Relaxed structures from a DFT study of Mn substituting for Ni at the Σ3 (112)[1-10] symmetric tilt grain boundary in CsCl-type NiAl

They can include metastable forms and reference structures, such as a clean host or a free molecule. Learned potentials proposed many of the starting structures, and made any amorphous part.

A slab (88 Al, 1 Mn and 87 Ni atoms, net moment 4.9 μB), relaxed in r2SCAN with the first 24 atoms held:
176
Lattice="8.0999 4.9602 0 -8.0999 4.9602 0 0 0 37.57" pbc="T T F"
Al -3.037 2.486 18.064
Al 1.013 2.486 18.064
Ni -7.087 4.933 18.107
Ni -3.037 4.933 18.107
Ni 1.013 4.933 18.107
Ni 5.063 4.933 18.107
Al -3.037 7.446 18.064
Al 1.013 7.446 18.064
Al -1.012 0.849 19.371
Ni -5.062 3.335 19.375
Ni -1.012 3.335 19.375
Ni 3.038 3.335 19.375
Al -5.062 5.809 19.371
Al -1.012 5.809 19.371
Al 3.038 5.809 19.371
Ni -1.012 8.295 19.375
Ni -7.087 4.955 20.629
Ni -3.037 4.955 20.629
Ni 1.013 4.955 20.629
Ni 5.063 4.955 20.629
Al -3.037 2.508 20.678
Al 1.013 2.507 20.678
Al -3.037 7.468 20.678
Al 1.013 7.468 20.678
Al 1.021 4.071 6.507
Al 5.061 4.266 6.54
Al 1.002 9.031 6.507
Al -3.039 4.139 6.564
Ni 1.045 1.546 6.668
Ni 0.978 6.506 6.668
Ni 5.061 6.623 6.658
Al 3.072 2.442 7.506
Al -0.992 2.463 7.518
Al -1.048 7.402 7.507
Al 3.015 7.423 7.519
Ni -5.093 4.942 7.646
Ni -0.985 4.941 7.646
Ni 3.038 4.957 7.59
Ni 7.084 4.957 7.589
Al -3.038 5.809 8.723
Ni -3.037 3.319 8.822
Ni 1.022 3.275 8.823
Ni 5.062 3.309 8.751
Al 5.062 5.804 8.849
Ni 1.003 8.236 8.823
Al 0.996 0.796 8.855
Al 1.028 5.756 8.855
Al 3.047 4.145 9.936
Ni -5.051 6.64 9.918
Ni -1.023 6.64 9.919
Al -1.023 9.105 9.936
Ni -1.014 1.677 9.967
Al -5.066 4.142 9.951
Al -1.009 4.142 9.951
Ni 3.039 6.638 9.967
Al -3.037 2.485 11.147
Al 1.022 2.462 11.139
Ni -3.037 4.966 11.107
Ni 5.063 4.954 11.143
Al -3.037 7.44 11.11
Al 1.004 7.422 11.139
Ni -7.097 4.931 11.157
Ni 1.022 4.931 11.157
Al -1.015 0.83 12.301
Ni -5.071 3.306 12.292
Ni -1.003 3.306 12.291
Ni 3.045 3.302 12.276
Al -5.059 5.791 12.282
Al -1.015 5.791 12.282
Al 3.041 5.79 12.301
Ni -1.019 8.262 12.276
Ni 1.016 1.66 13.481
Al -3.037 4.149 13.452
Al 1.019 4.137 13.471
Al 5.063 4.143 13.465
Ni -3.037 6.631 13.468
Ni 1.01 6.621 13.481
Ni 5.063 6.633 13.485
Al 1.007 9.097 13.471
Al -1.01 2.485 14.648
Al 3.041 2.484 14.642
Ni -5.062 4.969 14.62
Ni -1.012 4.969 14.621
Ni 3.039 4.969 14.635
Ni 7.087 4.969 14.635
Al -1.015 7.444 14.642
Al 3.036 7.445 14.648
Al 1.014 0.83 15.807
Ni -3.036 3.329 15.783
Ni 1.016 3.325 15.79
Ni 5.063 3.329 15.789
Al -3.037 5.792 15.801
Al 1.012 5.79 15.807
Al 5.063 5.793 15.808
Ni 1.011 8.286 15.791
Ni -1.011 1.651 17.019
Al -5.061 4.142 16.983
Al -1.012 4.142 16.983
Al 3.039 4.141 16.987
Ni -5.061 6.611 17.015
Ni -1.013 6.611 17.015
Ni 3.037 6.611 17.019
Al -1.012 9.101 16.987
Ni -1.012 1.669 21.721
Ni -5.063 6.629 21.724
Ni -1.011 6.629 21.724
Ni 3.039 6.629 21.721
Al -5.062 4.16 21.757
Al -1.011 4.16 21.758
Al 3.038 4.16 21.759
Al -1.012 9.121 21.759
Al 1.011 0.85 22.934
Al -3.037 5.809 22.931
Al 1.016 5.811 22.934
Al 5.063 5.808 22.933
Ni -3.037 3.346 22.951
Ni 1.013 3.348 22.956
Ni 5.063 3.344 22.96
Ni 1.014 8.308 22.957
Al -1.013 2.503 24.09
Al 3.037 2.504 24.093
Ni -5.064 4.991 24.107
Ni -1.009 4.991 24.107
Ni 3.039 4.989 24.112
Ni 7.088 4.99 24.111
Al -1.01 7.465 24.094
Al 3.039 7.463 24.09
Ni 1.009 1.687 25.275
Al -3.036 4.163 25.276
Al 1.014 4.167 25.286
Al 5.063 4.164 25.292
Ni -3.037 6.645 25.266
Ni 1.017 6.647 25.275
Ni 5.063 6.64 25.269
Al 1.012 9.127 25.286
Al -1.014 0.85 26.445
Ni -5.062 3.316 26.431
Ni -1.011 3.316 26.431
Ni 3.034 3.313 26.44
Al -5.063 5.81 26.437
Al -1.011 5.81 26.436
Al 3.04 5.81 26.444
Ni -1.008 8.274 26.44
Al -3.037 2.507 27.606
Al 1.006 2.519 27.634
Ni -7.092 5.017 27.622
Ni -3.037 5.004 27.607
Ni 1.018 5.017 27.622
Ni 5.063 5.013 27.637
Al -3.037 7.478 27.626
Al 1.02 7.479 27.634
Al -5.072 4.147 28.731
Al -1.003 4.147 28.731
Al 3.037 4.149 28.741
Al -1.012 9.109 28.741
Ni -1.019 1.679 28.796
Ni -5.077 6.631 28.771
Ni -0.998 6.631 28.771
Ni 3.044 6.64 28.795
Ni -3.038 3.342 29.898
Ni 5.061 3.37 29.948
Ni 1.019 3.36 29.956
Al -3.038 5.855 29.994
Ni 1.004 8.32 29.956
Al 1.006 0.863 30.075
Al 1.019 5.823 30.074
Al 5.062 5.822 30.087
Ni -5.041 4.924 30.945
Ni -1.035 4.924 30.946
Ni 3.04 4.906 30.931
Ni 7.084 4.906 30.932
Al -0.985 2.494 31.13
Al 3.056 2.46 31.112
Al -1.032 7.421 31.111
Al 3.009 7.454 31.13
Mn -3.038 4.257 32.219

A slab (88 Al, 1 Mn and 87 Ni atoms, net moment 3.6 μB), relaxed in r2SCAN with the first 24 atoms held:
176
Lattice="8.0999 4.9602 0 -8.0999 4.9602 0 0 0 37.57" pbc="T T F"
Al -3.037 2.486 18.064
Al 1.013 2.486 18.064
Ni -7.087 4.933 18.107
Ni -3.037 4.933 18.107
Ni 1.013 4.933 18.107
Ni 5.063 4.933 18.107
Al -3.037 7.446 18.064
Al 1.013 7.446 18.064
Al -1.012 0.849 19.371
Ni -5.062 3.335 19.375
Ni -1.012 3.335 19.375
Ni 3.038 3.335 19.375
Al -5.062 5.809 19.371
Al -1.012 5.809 19.371
Al 3.038 5.809 19.371
Ni -1.012 8.295 19.375
Ni -7.087 4.955 20.629
Ni -3.037 4.955 20.629
Ni 1.013 4.955 20.629
Ni 5.063 4.955 20.629
Al -3.037 2.508 20.678
Al 1.013 2.507 20.678
Al -3.037 7.468 20.678
Al 1.013 7.468 20.678
Al -3.039 4.104 6.503
Al 1.011 4.104 6.503
Al 5.061 4.104 6.503
Al 1.011 9.064 6.503
Ni 1.011 1.575 6.65
Ni -3.039 6.535 6.65
Ni 1.011 6.535 6.65
Ni 5.061 6.535 6.65
Al -1.013 2.48 7.501
Al 3.037 2.48 7.501
Al -1.014 7.441 7.501
Al 3.037 7.441 7.501
Ni -5.064 4.982 7.604
Ni -1.014 4.982 7.604
Ni 3.036 4.982 7.604
Ni 7.086 4.982 7.604
Al 1.012 0.807 8.839
Ni -3.038 3.287 8.804
Ni 1.012 3.287 8.804
Ni 5.062 3.287 8.804
Al -3.038 5.768 8.839
Al 1.012 5.768 8.839
Al 5.062 5.768 8.839
Ni 1.012 8.248 8.804
Ni -1.012 1.683 9.945
Al -5.063 4.147 9.934
Al -1.013 4.147 9.934
Al 3.037 4.147 9.934
Ni -5.062 6.643 9.945
Ni -1.012 6.643 9.945
Ni 3.037 6.643 9.945
Al -1.013 9.107 9.934
Al -3.037 2.473 11.135
Al 1.012 2.473 11.135
Ni -7.087 4.943 11.144
Ni -3.037 4.943 11.144
Ni 1.013 4.943 11.144
Ni 5.063 4.943 11.144
Al -3.037 7.433 11.135
Al 1.013 7.433 11.135
Al -1.012 0.83 12.291
Ni -5.062 3.303 12.278
Ni -1.012 3.303 12.279
Ni 3.038 3.303 12.278
Al -5.062 5.79 12.292
Al -1.012 5.79 12.291
Al 3.038 5.79 12.292
Ni -1.012 8.264 12.278
Ni 1.013 1.666 13.48
Al -3.037 4.14 13.465
Al 1.013 4.14 13.465
Al 5.063 4.14 13.465
Ni -3.037 6.626 13.48
Ni 1.013 6.626 13.48
Ni 5.063 6.626 13.48
Al 1.013 9.1 13.465
Al -1.012 2.484 14.644
Al 3.038 2.484 14.644
Ni -5.062 4.968 14.628
Ni -1.012 4.968 14.628
Ni 3.038 4.968 14.628
Ni 7.088 4.968 14.628
Al -1.012 7.444 14.644
Al 3.038 7.444 14.644
Al 1.013 0.831 15.806
Ni -3.037 3.327 15.789
Ni 1.014 3.327 15.789
Ni 5.063 3.327 15.789
Al -3.037 5.791 15.806
Al 1.013 5.791 15.806
Al 5.063 5.791 15.806
Ni 1.014 8.287 15.789
Ni -1.012 1.651 17.017
Al -5.062 4.141 16.985
Al -1.012 4.141 16.985
Al 3.038 4.141 16.985
Ni -5.062 6.611 17.018
Ni -1.012 6.612 17.017
Ni 3.038 6.611 17.018
Al -1.012 9.101 16.985
Ni -1.012 1.666 21.717
Ni -5.062 6.63 21.728
Ni -1.012 6.625 21.724
Ni 3.039 6.63 21.728
Al -5.062 4.161 21.76
Al -1.012 4.156 21.752
Al 3.038 4.161 21.76
Al -1.012 9.119 21.758
Al 1.013 0.849 22.936
Al -3.038 5.809 22.931
Al 1.014 5.809 22.931
Al 5.064 5.809 22.936
Ni -3.035 3.347 22.956
Ni 1.012 3.347 22.956
Ni 5.064 3.346 22.957
Ni 1.012 8.306 22.957
Al -1.012 2.492 24.084
Al 3.037 2.508 24.095
Ni -5.057 4.995 24.114
Ni -1.012 4.977 24.093
Ni 3.033 4.996 24.114
Ni 7.088 4.978 24.112
Al -1.012 7.46 24.09
Al 3.039 7.468 24.095
Ni 1.016 1.688 25.276
Al -3.034 4.168 25.293
Al 1.011 4.168 25.293
Al 5.061 4.166 25.285
Ni -3.036 6.646 25.263
Ni 1.012 6.646 25.263
Ni 5.061 6.648 25.276
Al 1.015 9.127 25.285
Al -1.012 0.832 26.429
Ni -5.043 3.337 26.44
Ni -1.012 3.286 26.416
Ni 3.02 3.336 26.439
Al -5.054 5.817 26.444
Al -1.012 5.778 26.398
Al 3.03 5.817 26.444
Ni -1.012 8.237 26.457
Al -3.043 2.517 27.637
Al 1.019 2.517 27.637
Ni -7.072 5.016 27.619
Ni 5.049 5.016 27.619
Al -3.082 7.5 27.613
Al 1.059 7.5 27.613
Ni -3.011 5.044 27.678
Ni 0.989 5.043 27.678
Al -1.011 4.042 28.723
Al -1.012 9.137 28.73
Ni -1.012 1.637 28.756
Al -5.061 4.145 28.759
Al 3.038 4.145 28.759
Ni -5.071 6.624 28.782
Ni 3.047 6.624 28.781
Mn -1.012 6.576 28.863
Ni 5.09 3.316 29.969
Ni -3.04 3.35 29.984
Ni 1.015 3.35 29.984
Ni 0.985 8.277 29.97
Al 0.997 0.846 30.054
Al 5.079 5.806 30.054
Al -3.114 5.79 30.195
Al 1.09 5.79 30.195
Ni -1.012 4.926 30.884
Ni 7.088 4.908 30.934
Ni -5.134 4.89 30.96
Ni 3.11 4.89 30.96
Al -1.012 2.467 31.073
Al 3.015 2.474 31.097
Al 3.061 7.434 31.097
Al -1.012 7.473 31.214

A slab (88 Al, 1 Mn and 87 Ni atoms, net moment 3.8 μB), relaxed in r2SCAN with the first 24 atoms held:
176
Lattice="8.0999 4.9602 0 -8.0999 4.9602 0 0 0 37.57" pbc="T T F"
Al -3.037 2.486 18.064
Al 1.013 2.486 18.064
Ni -7.087 4.933 18.107
Ni -3.037 4.933 18.107
Ni 1.013 4.933 18.107
Ni 5.063 4.933 18.107
Al -3.037 7.446 18.064
Al 1.013 7.446 18.064
Al -1.012 0.849 19.371
Ni -5.062 3.335 19.375
Ni -1.012 3.335 19.375
Ni 3.038 3.335 19.375
Al -5.062 5.809 19.371
Al -1.012 5.809 19.371
Al 3.038 5.809 19.371
Ni -1.012 8.295 19.375
Ni -7.087 4.955 20.629
Ni -3.037 4.955 20.629
Ni 1.013 4.955 20.629
Ni 5.063 4.955 20.629
Al -3.037 2.508 20.678
Al 1.013 2.507 20.678
Al -3.037 7.468 20.678
Al 1.013 7.468 20.678
Mn -3.039 6.433 6.134
Al -3.039 3.919 6.446
Al 1.007 4.101 6.505
Al 5.06 4.109 6.457
Al 1.015 9.06 6.506
Ni 1.036 1.571 6.653
Ni 0.987 6.531 6.653
Ni 5.061 6.485 6.679
Al -1 2.456 7.513
Al 3.032 2.498 7.548
Al 3.023 7.417 7.514
Al -1.008 7.459 7.549
Ni -5.03 4.986 7.562
Ni -1.047 4.985 7.561
Ni 3.035 4.97 7.626
Ni 7.087 4.969 7.625
Al 1.022 0.8 8.836
Ni -3.037 3.299 8.794
Ni 1.014 3.284 8.813
Ni 5.062 3.301 8.817
Al -3.038 5.783 8.774
Al 1.002 5.761 8.837
Ni 1.011 8.244 8.814
Al 5.062 5.768 8.862
Al -5.057 4.146 9.917
Al -1.017 4.146 9.918
Ni -5.048 6.635 9.945
Ni -1.026 6.635 9.946
Ni -1.002 1.682 9.958
Al 3.035 4.146 9.952
Ni 3.027 6.642 9.958
Al -1.01 9.107 9.952
Al -3.037 2.477 11.129
Al 1.02 2.467 11.136
Ni -7.079 4.938 11.143
Ni -3.037 4.949 11.114
Ni 1.005 4.938 11.143
Al -3.037 7.433 11.135
Al 1.005 7.427 11.137
Ni 5.063 4.945 11.159
Al -1.005 0.827 12.297
Ni -5.065 3.302 12.27
Ni -1.01 3.301 12.27
Ni 3.039 3.299 12.289
Al -5.057 5.785 12.29
Al -1.017 5.785 12.29
Al 3.031 5.787 12.297
Ni -1.013 8.259 12.29
Ni 1.019 1.663 13.482
Al -3.037 4.139 13.453
Al 1.011 4.138 13.465
Al 5.063 4.138 13.472
Ni -3.037 6.623 13.479
Ni 1.007 6.624 13.482
Ni 5.063 6.62 13.47
Al 1.015 9.099 13.465
Al -1.012 2.483 14.64
Al 3.039 2.482 14.648
Ni -5.059 4.965 14.625
Ni -1.015 4.965 14.626
Ni 3.035 4.968 14.632
Ni 7.091 4.968 14.632
Al -1.013 7.442 14.648
Al 3.038 7.443 14.639
Al 1.015 0.83 15.807
Ni -3.036 3.326 15.783
Ni 1.013 3.326 15.788
Ni 5.063 3.327 15.793
Al -3.037 5.789 15.805
Al 1.01 5.79 15.807
Al 5.063 5.791 15.805
Ni 1.014 8.286 15.788
Ni -1.012 1.651 17.016
Al -5.061 4.141 16.984
Al -1.013 4.141 16.984
Al 3.038 4.141 16.986
Ni -5.061 6.611 17.02
Ni -1.013 6.611 17.02
Ni 3.038 6.612 17.016
Al -1.011 9.101 16.986
Ni -1.012 1.669 21.723
Ni -5.062 6.629 21.723
Ni -1.012 6.629 21.723
Ni 3.038 6.629 21.723
Al -5.062 4.16 21.757
Al -1.012 4.16 21.757
Al 3.038 4.16 21.757
Al -1.012 9.12 21.757
Al 1.013 0.85 22.933
Al -3.037 5.81 22.933
Al 1.013 5.81 22.933
Al 5.063 5.81 22.933
Ni -3.037 3.347 22.957
Ni 1.013 3.347 22.957
Ni 5.063 3.347 22.957
Ni 1.013 8.307 22.957
Al -1.012 2.503 24.09
Al 3.038 2.503 24.09
Ni -5.061 4.99 24.106
Ni -1.011 4.99 24.106
Ni 3.038 4.99 24.106
Ni 7.088 4.99 24.106
Al -1.012 7.463 24.09
Al 3.038 7.463 24.09
Ni 1.013 1.688 25.272
Al -3.037 4.168 25.287
Al 1.013 4.168 25.287
Al 5.063 4.168 25.287
Ni -3.037 6.649 25.272
Ni 1.013 6.649 25.272
Ni 5.063 6.649 25.272
Al 1.013 9.129 25.287
Al -1.012 0.848 26.434
Ni -5.062 3.313 26.431
Ni -1.012 3.314 26.431
Ni 3.038 3.313 26.431
Al -5.062 5.808 26.434
Al -1.012 5.808 26.434
Al 3.038 5.808 26.434
Ni -1.012 8.274 26.431
Al -3.037 2.521 27.634
Al 1.013 2.521 27.634
Ni -7.087 5.018 27.626
Ni -3.037 5.018 27.626
Ni 1.013 5.018 27.626
Ni 5.063 5.018 27.626
Al -3.037 7.481 27.634
Al 1.013 7.481 27.634
Al -5.063 4.144 28.73
Al -1.013 4.144 28.73
Al 3.037 4.144 28.73
Al -1.013 9.105 28.73
Ni -1.012 1.665 28.764
Ni -5.062 6.625 28.764
Ni -1.012 6.625 28.764
Ni 3.038 6.625 28.764
Ni -3.039 3.359 29.967
Ni 1.012 3.358 29.967
Ni 5.061 3.359 29.967
Ni 1.011 8.319 29.966
Al 1.012 0.857 30.068
Al -3.038 5.817 30.068
Al 1.012 5.817 30.068
Al 5.062 5.817 30.068
Ni -5.063 4.914 30.918
Ni -1.013 4.914 30.918
Ni 3.037 4.914 30.918
Ni 7.087 4.914 30.918
Al -1.013 2.482 31.067
Al 3.037 2.482 31.067
Al -1.013 7.442 31.067
Al 3.037 7.442 31.067

A slab (88 Al and 88 Ni atoms), relaxed in r2SCAN with the first 24 atoms held:
176
Lattice="8.0999 4.9602 0 -8.0999 4.9602 0 0 0 37.57" pbc="T T F"
Al -3.037 2.486 18.064
Al 1.013 2.486 18.064
Ni -7.087 4.933 18.107
Ni -3.037 4.933 18.107
Ni 1.013 4.933 18.107
Ni 5.063 4.933 18.107
Al -3.037 7.446 18.064
Al 1.013 7.446 18.064
Al -1.012 0.849 19.371
Ni -5.062 3.335 19.375
Ni -1.012 3.335 19.375
Ni 3.038 3.335 19.375
Al -5.062 5.809 19.371
Al -1.012 5.809 19.371
Al 3.038 5.809 19.371
Ni -1.012 8.295 19.375
Ni -7.087 4.955 20.629
Ni -3.037 4.955 20.629
Ni 1.013 4.955 20.629
Ni 5.063 4.955 20.629
Al -3.037 2.508 20.678
Al 1.013 2.507 20.678
Al -3.037 7.468 20.678
Al 1.013 7.468 20.678
Al 1.021 4.071 6.507
Al 5.061 4.266 6.541
Al 1.002 9.031 6.508
Al -3.039 4.139 6.564
Ni 1.044 1.545 6.668
Ni 0.978 6.505 6.668
Ni 5.061 6.623 6.658
Al 3.072 2.442 7.506
Al -0.992 2.462 7.518
Al -1.048 7.402 7.507
Al 3.015 7.423 7.519
Ni -5.093 4.941 7.647
Ni -0.985 4.941 7.646
Ni 3.037 4.957 7.59
Ni 7.084 4.956 7.589
Al -3.038 5.809 8.723
Ni -3.037 3.319 8.823
Ni 1.022 3.275 8.823
Ni 5.062 3.309 8.751
Al 5.062 5.804 8.85
Ni 1.003 8.235 8.824
Al 0.996 0.795 8.855
Al 1.028 5.756 8.855
Al 3.047 4.145 9.936
Ni -5.051 6.64 9.919
Ni -1.023 6.64 9.919
Al -1.023 9.105 9.936
Ni -1.014 1.677 9.967
Al -5.066 4.142 9.951
Al -1.009 4.142 9.951
Ni 3.039 6.637 9.967
Al -3.037 2.485 11.147
Al 1.022 2.462 11.139
Ni -3.037 4.965 11.107
Ni 5.063 4.954 11.143
Al -3.037 7.439 11.11
Al 1.004 7.422 11.14
Ni -7.097 4.931 11.157
Ni 1.022 4.931 11.157
Al -1.015 0.829 12.301
Ni -5.071 3.306 12.292
Ni -1.003 3.305 12.291
Ni 3.045 3.301 12.276
Al -5.059 5.791 12.282
Al -1.015 5.791 12.282
Al 3.041 5.79 12.301
Ni -1.019 8.261 12.276
Ni 1.016 1.66 13.481
Al -3.037 4.148 13.452
Al 1.019 4.136 13.471
Al 5.063 4.143 13.465
Ni -3.037 6.631 13.468
Ni 1.01 6.62 13.481
Ni 5.063 6.633 13.485
Al 1.007 9.096 13.471
Al -1.01 2.484 14.648
Al 3.041 2.484 14.642
Ni -5.062 4.968 14.62
Ni -1.012 4.969 14.621
Ni 3.039 4.969 14.635
Ni 7.087 4.968 14.635
Al -1.015 7.444 14.642
Al 3.036 7.444 14.648
Al 1.014 0.829 15.807
Ni -3.036 3.329 15.783
Ni 1.016 3.325 15.79
Ni 5.063 3.329 15.789
Al -3.037 5.792 15.801
Al 1.011 5.79 15.807
Al 5.063 5.793 15.808
Ni 1.011 8.285 15.791
Ni -1.011 1.651 17.02
Al -5.061 4.142 16.983
Al -1.012 4.142 16.983
Al 3.039 4.141 16.987
Ni -5.061 6.611 17.016
Ni -1.013 6.611 17.016
Ni 3.036 6.611 17.02
Al -1.012 9.101 16.987
Ni -1.011 1.669 21.72
Ni -5.061 6.629 21.725
Ni -1.012 6.629 21.725
Ni 3.038 6.629 21.72
Al -5.063 4.16 21.757
Al -1.011 4.16 21.757
Al 3.038 4.16 21.757
Al -1.012 9.12 21.757
Al 1.012 0.853 22.935
Al -3.037 5.808 22.934
Al 1.014 5.813 22.935
Al 5.063 5.806 22.926
Ni -3.037 3.345 22.953
Ni 5.063 3.342 22.956
Ni 1.016 3.351 22.958
Ni 1.011 8.311 22.958
Al -1.009 2.504 24.087
Al 3.039 2.504 24.095
Ni -5.064 4.991 24.108
Ni -1.009 4.992 24.108
Ni 3.039 4.99 24.107
Ni 7.087 4.99 24.107
Al -1.012 7.464 24.095
Al 3.036 7.463 24.086
Ni 5.063 6.635 25.248
Ni 1.013 1.695 25.277
Al -3.037 4.163 25.282
Al 1.019 4.173 25.29
Al 5.063 4.158 25.284
Ni -3.037 6.638 25.274
Ni 1.013 6.655 25.276
Al 1.007 9.133 25.29
Al -1.013 0.85 26.441
Ni -5.078 3.317 26.422
Ni -0.996 3.317 26.422
Ni 3.039 3.312 26.442
Al -5.063 5.809 26.441
Al -1.011 5.809 26.441
Al 3.038 5.81 26.441
Ni -1.013 8.273 26.442
Al -3.037 2.488 27.558
Al 1.014 2.523 27.645
Ni -7.097 5.025 27.633
Ni -3.037 5.001 27.627
Ni 1.023 5.025 27.634
Ni 5.063 4.989 27.614
Al -3.037 7.463 27.637
Al 1.011 7.483 27.645
Al 3.033 4.144 28.743
Al -5.081 4.152 28.726
Al -0.995 4.152 28.728
Al -1.008 9.104 28.743
Ni -1.006 1.676 28.797
Ni -5.063 6.624 28.783
Ni -1.012 6.624 28.784
Ni 3.031 6.636 28.796
Ni -3.039 3.312 29.759
Ni 5.062 3.338 29.956
Ni 0.994 3.364 29.983
Al 5.062 5.8 30.031
Ni 1.03 8.325 29.983
Al 0.992 0.873 30.087
Al -3.037 5.805 30.102
Al 1.033 5.833 30.087
Ni -5.065 4.94 30.943
Ni -1.009 4.941 30.945
Ni 3.056 4.918 30.928
Ni 7.069 4.918 30.928
Al -1.086 2.515 31.146
Al 3.033 2.487 31.093
Al -1.008 7.448 31.093
Al 3.11 7.475 31.147
Ni -3.037 3.948 31.943
